Relaxed structures from a DFT study of SiH2Cl adsorbed on Si-terminated tetragonal MoSi2(112) precovered with 4.0 N(CH3)2 per nm²

They can include metastable forms and reference structures, such as a clean host or a free molecule. Learned potentials proposed many of the starting structures, and made any amorphous part.

A slab (C10ClH32Mo24N5Si61), relaxed in rev-vdW-DF2 with the first 48 atoms held:
133
Lattice="12.8556 0 0 -3.222 9.6417 0 0 0 25" pbc="T T F"
Si 3.178 3.18 6
Si 9.606 3.18 6
Si -0.039 6.394 6
Si 6.389 6.394 6
Si 3.172 9.608 6
Si 9.6 9.608 6
Si 5.609 2.397 6.673
Si 12.036 2.397 6.673
Si 2.392 5.611 6.673
Si 8.82 5.611 6.673
Si -0.825 8.825 6.673
Si 5.603 8.825 6.673
Mo 1.581 1.583 7.321
Mo 8.009 1.583 7.321
Mo 4.793 4.797 7.321
Mo 11.22 4.797 7.321
Mo 1.576 8.011 7.321
Mo 8.004 8.011 7.321
Si 3.982 0.769 7.968
Si 10.41 0.769 7.968
Si 0.765 3.983 7.968
Si 7.193 3.983 7.968
Si 3.977 7.197 7.968
Si 10.404 7.197 7.968
Si 3.196 3.199 8.641
Si 9.624 3.199 8.641
Si -0.02 6.413 8.641
Si 6.407 6.413 8.641
Si 3.191 9.627 8.641
Si 9.619 9.627 8.641
Mo 5.597 2.385 9.289
Mo 12.024 2.385 9.289
Mo 2.38 5.599 9.289
Mo 8.808 5.599 9.289
Mo -0.836 8.813 9.289
Mo 5.591 8.813 9.289
Si 1.57 1.571 9.937
Si 7.997 1.571 9.937
Si 4.781 4.785 9.937
Si 11.209 4.785 9.937
Si 1.564 7.999 9.937
Si 7.992 7.999 9.937
Si 4 0.787 10.609
Si 10.428 0.787 10.609
Si 0.784 4.001 10.609
Si 7.212 4.001 10.609
Si 3.995 7.215 10.609
Si 10.423 7.215 10.609
Mo 9.621 3.201 11.239
Mo 6.408 6.412 11.247
Mo 9.613 9.628 11.238
Mo 3.2 3.202 11.268
Mo -0.021 6.412 11.255
Mo 3.195 9.628 11.252
Si 5.612 2.404 11.88
Si 12.045 2.405 11.868
Si 2.399 5.611 11.882
Si 8.835 5.618 11.867
Si -0.816 8.824 11.87
Si 5.612 8.829 11.866
Si 7.992 1.585 12.737
Si 1.57 1.585 12.765
Si 4.783 4.805 12.754
Si 11.202 4.789 12.764
Si 1.567 8.012 12.759
Si 7.985 8 12.767
Mo 4.01 0.786 13.127
Mo 10.433 0.806 13.133
Mo 0.781 4.005 13.133
Mo 7.226 4.019 13.13
Mo 4.011 7.234 13.134
Mo 10.433 7.236 13.141
Si 9.549 3.172 13.817
Si -0.09 6.402 13.838
Si 6.355 6.369 13.83
Si 3.15 9.6 13.842
Si 9.533 9.627 13.798
Si 3.151 3.178 13.862
Si 5.681 2.398 14.462
Si 11.943 2.617 14.499
Si 8.839 5.732 14.49
Si 2.26 5.839 14.49
Si 5.655 8.912 14.475
Si -0.955 9.095 14.492
N 11.899 2.702 16.236
N 8.875 5.622 16.225
N 2.292 5.833 16.241
N 5.782 8.694 16.198
N -1.09 9.305 16.217
H 7.771 9.367 16.243
H 3.999 0.591 16.296
H 0.862 3.749 16.299
H 4.083 4.717 16.341
H 6.972 4.742 16.406
H -2.038 6.428 16.358
H 3.913 7.746 16.403
H 9.83 8.511 16.428
H 10.034 1.753 16.493
H 0.667 7.164 16.461
Si 6.373 1.734 16.629
H 7.848 1.942 16.735
C 7.096 8.726 16.821
H 6.09 0.297 16.925
C 3.126 0.434 16.94
H 7.538 7.712 16.858
C 4.866 7.848 16.936
C 0.113 3.331 16.986
C 3.233 5.007 16.978
C 7.845 4.991 17.027
C 10.074 5.92 16.989
C -2.313 9.137 16.978
C 10.82 2.238 17.086
C 1.406 6.624 17.074
H 5.294 6.834 17.07
H 0.432 0.474 17.176
H 2.734 1.427 17.238
H 2.766 4.075 17.357
H 10.532 4.995 17.38
H 8.211 4.062 17.498
H 10.365 3.079 17.641
H -0.28 4.152 17.615
H 0.609 2.609 17.664
H 1.972 7.378 17.658
H 11.191 1.52 17.84
H 3.636 5.549 17.85
H 7.509 5.663 17.84
H 0.856 5.992 17.797
H 9.835 6.561 17.856
H 4.675 8.271 17.94
H 7.026 9.113 17.853
H 0.232 9.552 17.857
H -2.106 8.658 17.952
Cl 5.548 2.753 18.289

A slab (C10ClH32Mo24N5Si61), relaxed in rev-vdW-DF2 with the first 48 atoms held:
133
Lattice="12.8556 0 0 -3.222 9.6417 0 0 0 25" pbc="T T F"
Si 3.178 3.18 6
Si 9.606 3.18 6
Si -0.039 6.394 6
Si 6.389 6.394 6
Si 3.172 9.608 6
Si 9.6 9.608 6
Si 5.609 2.397 6.673
Si 12.036 2.397 6.673
Si 2.392 5.611 6.673
Si 8.82 5.611 6.673
Si -0.825 8.825 6.673
Si 5.603 8.825 6.673
Mo 1.581 1.583 7.321
Mo 8.009 1.583 7.321
Mo 4.793 4.797 7.321
Mo 11.22 4.797 7.321
Mo 1.576 8.011 7.321
Mo 8.004 8.011 7.321
Si 3.982 0.769 7.968
Si 10.41 0.769 7.968
Si 0.765 3.983 7.968
Si 7.193 3.983 7.968
Si 3.977 7.197 7.968
Si 10.404 7.197 7.968
Si 3.196 3.199 8.641
Si 9.624 3.199 8.641
Si -0.02 6.413 8.641
Si 6.407 6.413 8.641
Si 3.191 9.627 8.641
Si 9.619 9.627 8.641
Mo 5.597 2.385 9.289
Mo 12.024 2.385 9.289
Mo 2.38 5.599 9.289
Mo 8.808 5.599 9.289
Mo -0.836 8.813 9.289
Mo 5.591 8.813 9.289
Si 1.57 1.571 9.937
Si 7.997 1.571 9.937
Si 4.781 4.785 9.937
Si 11.209 4.785 9.937
Si 1.564 7.999 9.937
Si 7.992 7.999 9.937
Si 4 0.787 10.609
Si 10.428 0.787 10.609
Si 0.784 4.001 10.609
Si 7.212 4.001 10.609
Si 3.995 7.215 10.609
Si 10.423 7.215 10.609
Mo 9.621 3.2 11.239
Mo 6.409 6.412 11.247
Mo 9.613 9.628 11.238
Mo 3.2 3.202 11.268
Mo -0.021 6.412 11.255
Mo 3.195 9.628 11.252
Si 5.612 2.404 11.88
Si 12.045 2.405 11.868
Si 2.399 5.611 11.882
Si 8.835 5.618 11.866
Si -0.815 8.824 11.87
Si 5.612 8.829 11.866
Si 7.992 1.584 12.736
Si 1.57 1.584 12.765
Si 4.783 4.805 12.755
Si 11.202 4.789 12.765
Si 1.568 8.012 12.758
Si 7.985 8 12.767
Mo 4.011 0.786 13.127
Mo 10.433 0.806 13.133
Mo 0.781 4.005 13.133
Mo 7.227 4.019 13.13
Mo 4.011 7.234 13.134
Mo 10.433 7.236 13.14
Si 9.55 3.172 13.817
Si -0.089 6.402 13.838
Si 6.356 6.369 13.831
Si 3.151 9.6 13.843
Si 9.534 9.627 13.799
Si 3.152 3.178 13.862
Si 5.684 2.396 14.463
Si 11.945 2.615 14.5
Si 8.84 5.732 14.489
Si 2.261 5.837 14.491
Si 5.656 8.911 14.475
Si -0.954 9.094 14.492
N 11.903 2.697 16.237
N 8.88 5.621 16.224
N 2.292 5.832 16.242
N 5.784 8.693 16.197
N -1.089 9.3 16.218
H 7.775 9.361 16.24
H 3.997 0.594 16.296
H 0.872 3.734 16.299
H 4.077 4.709 16.344
H 6.975 4.746 16.41
H -2.029 6.419 16.351
H 3.913 7.747 16.404
H 9.835 8.497 16.428
H 10.038 1.749 16.496
H 0.671 7.169 16.458
Si 6.376 1.732 16.63
H 7.85 1.937 16.738
C 7.099 8.72 16.818
H 6.09 0.295 16.927
C 3.126 0.429 16.942
H 7.539 7.705 16.852
C 4.868 7.846 16.936
C 0.121 3.321 16.986
C 3.231 5.007 16.981
C 7.852 4.988 17.028
C 10.086 5.906 16.982
C -2.309 9.122 16.981
C 10.827 2.23 17.088
C 1.406 6.626 17.073
H 5.294 6.832 17.065
H 0.433 0.456 17.188
H 2.731 1.417 17.248
H 2.762 4.08 17.368
H 10.544 4.975 17.359
H 8.217 4.055 17.491
H -0.266 4.143 17.616
H 0.614 2.595 17.664
H 10.375 3.068 17.651
H 1.973 7.376 17.659
H 11.201 1.508 17.837
H 3.64 5.553 17.848
H 7.523 5.657 17.847
H 0.85 5.995 17.793
H 9.855 6.538 17.858
H 4.679 8.267 17.941
H 7.032 9.104 17.851
H 0.238 9.542 17.855
H -2.097 8.636 17.951
Cl 5.548 2.753 18.288

A slab (C10ClH32Mo24N5Si61), relaxed in rev-vdW-DF2 with the first 48 atoms held:
133
Lattice="12.8556 0 0 -3.222 9.6417 0 0 0 25" pbc="T T F"
Si 3.178 3.18 6
Si 9.606 3.18 6
Si -0.039 6.394 6
Si 6.389 6.394 6
Si 3.172 9.608 6
Si 9.6 9.608 6
Si 5.609 2.397 6.673
Si 12.036 2.397 6.673
Si 2.392 5.611 6.673
Si 8.82 5.611 6.673
Si -0.825 8.825 6.673
Si 5.603 8.825 6.673
Mo 1.581 1.583 7.321
Mo 8.009 1.583 7.321
Mo 4.793 4.797 7.321
Mo 11.22 4.797 7.321
Mo 1.576 8.011 7.321
Mo 8.004 8.011 7.321
Si 3.982 0.769 7.968
Si 10.41 0.769 7.968
Si 0.765 3.983 7.968
Si 7.193 3.983 7.968
Si 3.977 7.197 7.968
Si 10.404 7.197 7.968
Si 3.196 3.199 8.641
Si 9.624 3.199 8.641
Si -0.02 6.413 8.641
Si 6.407 6.413 8.641
Si 3.191 9.627 8.641
Si 9.619 9.627 8.641
Mo 5.597 2.385 9.289
Mo 12.024 2.385 9.289
Mo 2.38 5.599 9.289
Mo 8.808 5.599 9.289
Mo -0.836 8.813 9.289
Mo 5.591 8.813 9.289
Si 1.57 1.571 9.937
Si 7.997 1.571 9.937
Si 4.781 4.785 9.937
Si 11.209 4.785 9.937
Si 1.564 7.999 9.937
Si 7.992 7.999 9.937
Si 4 0.787 10.609
Si 10.428 0.787 10.609
Si 0.784 4.001 10.609
Si 7.212 4.001 10.609
Si 3.995 7.215 10.609
Si 10.423 7.215 10.609
Mo 9.623 3.2 11.244
Mo 6.405 6.412 11.242
Mo 3.2 3.196 11.251
Mo -0.023 6.414 11.254
Mo 3.194 9.628 11.257
Mo 9.622 9.63 11.261
Si 5.621 2.391 11.875
Si 12.035 2.415 11.87
Si 2.391 5.618 11.866
Si 8.831 5.621 11.869
Si -0.824 8.832 11.877
Si 5.62 8.82 11.877
Si 1.591 1.577 12.749
Si 7.999 1.591 12.729
Si 4.788 4.793 12.728
Si 1.573 8.002 12.749
Si 11.204 4.777 12.802
Si 7.986 8.013 12.78
Mo 4.016 0.791 13.138
Mo 10.431 0.808 13.127
Mo 0.81 4.015 13.135
Mo 7.225 4.025 13.132
Mo 3.996 7.206 13.121
Mo 10.416 7.218 13.137
Si 9.574 3.146 13.837
Si 3.182 3.161 13.828
Si -0.047 6.372 13.828
Si 6.344 6.389 13.825
Si 3.144 9.574 13.85
Si 9.605 9.586 13.846
Si 5.564 8.926 14.44
Si -0.661 2.384 14.465
Si 5.599 2.581 14.472
Si 2.525 5.594 14.51
Si 8.835 5.688 14.505
Si -0.696 8.779 14.5
H 7.814 2.226 16.148
N 5.7 2.325 16.2
N 12.01 2.515 16.201
H -0.628 4.619 16.169
N 2.535 5.539 16.249
N 8.808 5.737 16.244
H 1.354 0.956 16.346
H 10.357 7.152 16.331
N -0.734 8.812 16.254
H 1.604 3.65 16.44
H 3.456 7.423 16.434
H 3.632 2.069 16.499
H 7.162 4.444 16.502
H 0.476 7.103 16.498
Si 6.244 8.102 16.538
H 11.56 0.494 16.558
H 7.723 8.236 16.579
H 7.003 0.735 16.709
C 6.965 1.844 16.735
C -1.149 3.833 16.737
H 10.62 4.033 16.672
H 5.898 6.662 16.685
H 4.622 0.643 16.904
C 11.31 1.486 16.949
H 10.208 1.613 16.893
C 4.587 1.75 16.933
C 1.714 0.146 16.998
C 9.731 6.552 17.007
C 2.073 4.427 17.061
C 7.963 4.914 17.088
C 3.156 6.57 17.061
C -0.015 7.883 17.1
H -2.391 9.317 17.475
H 2.918 3.981 17.616
H 8.553 4.122 17.591
H 10.386 5.927 17.642
H 4.046 6.179 17.585
H 9.181 7.236 17.681
H 0.767 8.402 17.688
H 2.319 0.6 17.804
H 7.09 2.151 17.788
H -0.846 3.897 17.797
H 1.333 4.771 17.807
H 2.456 6.937 17.833
H -0.692 7.389 17.823
H 7.497 5.531 17.878
H 11.597 1.523 18.015
H 4.621 2.072 17.99
Cl 5.593 8.964 18.358

A slab (C10H30Mo24N5Si60), relaxed in rev-vdW-DF2 with the first 48 atoms held:
129
Lattice="12.8556 0 0 -3.222 9.6417 0 0 0 25" pbc="T T F"
Si 3.178 3.18 6
Si 9.606 3.18 6
Si -0.039 6.394 6
Si 6.389 6.394 6
Si 3.172 9.608 6
Si 9.6 9.608 6
Si 5.609 2.397 6.673
Si 12.036 2.397 6.673
Si 2.392 5.611 6.673
Si 8.82 5.611 6.673
Si -0.825 8.825 6.673
Si 5.603 8.825 6.673
Mo 1.581 1.583 7.321
Mo 8.009 1.583 7.321
Mo 4.793 4.797 7.321
Mo 11.22 4.797 7.321
Mo 1.576 8.011 7.321
Mo 8.004 8.011 7.321
Si 3.982 0.769 7.968
Si 10.41 0.769 7.968
Si 0.765 3.983 7.968
Si 7.193 3.983 7.968
Si 3.977 7.197 7.968
Si 10.404 7.197 7.968
Si 3.196 3.199 8.641
Si 9.624 3.199 8.641
Si -0.02 6.413 8.641
Si 6.407 6.413 8.641
Si 3.191 9.627 8.641
Si 9.619 9.627 8.641
Mo 5.597 2.385 9.289
Mo 12.024 2.385 9.289
Mo 2.38 5.599 9.289
Mo 8.808 5.599 9.289
Mo -0.836 8.813 9.289
Mo 5.591 8.813 9.289
Si 1.57 1.571 9.937
Si 7.997 1.571 9.937
Si 4.781 4.785 9.937
Si 11.209 4.785 9.937
Si 1.564 7.999 9.937
Si 7.992 7.999 9.937
Si 4 0.787 10.609
Si 10.428 0.787 10.609
Si 0.784 4.001 10.609
Si 7.212 4.001 10.609
Si 3.995 7.215 10.609
Si 10.423 7.215 10.609
Mo 9.615 3.2 11.244
Mo 3.191 9.631 11.249
Mo 9.617 9.625 11.244
Mo 3.195 3.199 11.256
Mo -0.021 6.417 11.26
Mo 6.411 6.406 11.259
Si 5.617 2.406 11.841
Si 12.047 2.406 11.863
Si 2.398 5.611 11.874
Si 8.832 5.614 11.869
Si -0.82 8.828 11.866
Si 5.618 8.822 11.874
Si 8.014 1.59 12.71
Si 4.775 4.816 12.749
Si 1.564 8.015 12.749
Si 1.564 1.576 12.765
Si 11.195 4.786 12.781
Si 7.99 8.011 12.765
Mo 4.016 0.802 13.147
Mo 10.442 0.806 13.128
Mo 0.778 4.007 13.13
Mo 3.999 7.227 13.124
Mo 10.433 7.233 13.146
Mo 7.229 4.015 13.159
Si 9.576 3.173 13.831
Si -0.092 6.396 13.843
Si 3.151 9.61 13.817
Si 9.543 9.616 13.823
Si 3.102 3.225 13.851
Si 6.349 6.425 13.853
Si 5.533 2.546 14.277
Si -0.846 2.54 14.486
Si 8.795 5.771 14.491
Si 2.248 5.889 14.484
Si -0.916 9.043 14.487
Si 5.494 9.091 14.482
H 4.337 5.092 16.14
N -0.827 2.493 16.224
N 8.855 5.553 16.224
N 2.391 5.891 16.23
N 5.499 9.027 16.235
N -0.918 9.169 16.227
H 4.209 0.414 16.29
H 0.905 3.679 16.34
H -1.978 6.138 16.314
H 7.498 8.356 16.291
H 10.273 1.338 16.413
H 6.896 4.806 16.434
H 10.019 8.334 16.496
H 6.757 0.084 16.552
H 0.528 6.803 16.603
C 3.35 0.231 16.95
C 7.869 4.762 16.941
C 3.532 5.265 16.872
C 10.15 5.55 16.892
C 6.572 8.294 16.885
C 11.061 1.782 17.036
C 0.227 3.117 16.999
H 8.165 3.693 17.005
H 10.547 4.521 16.982
H 6.324 7.219 17.005
C 4.281 9.068 17.025
C -2.052 8.843 17.073
C 1.396 6.404 17.151
H 3.823 8.068 17.151
H 2.993 1.209 17.331
H 3.262 4.287 17.324
H 0.736 0.118 17.517
H 11.545 0.971 17.614
H 0.821 2.363 17.553
H -0.2 3.812 17.748
H 3.937 5.905 17.678
H 10.584 2.465 17.767
H 1.039 5.624 17.849
H 1.813 7.229 17.762
H 0.469 9.277 17.818
H 10.066 5.98 17.906
H -1.746 8.183 17.906
H 6.774 8.711 17.889
H 7.751 5.147 17.971
H 4.5 9.479 18.028
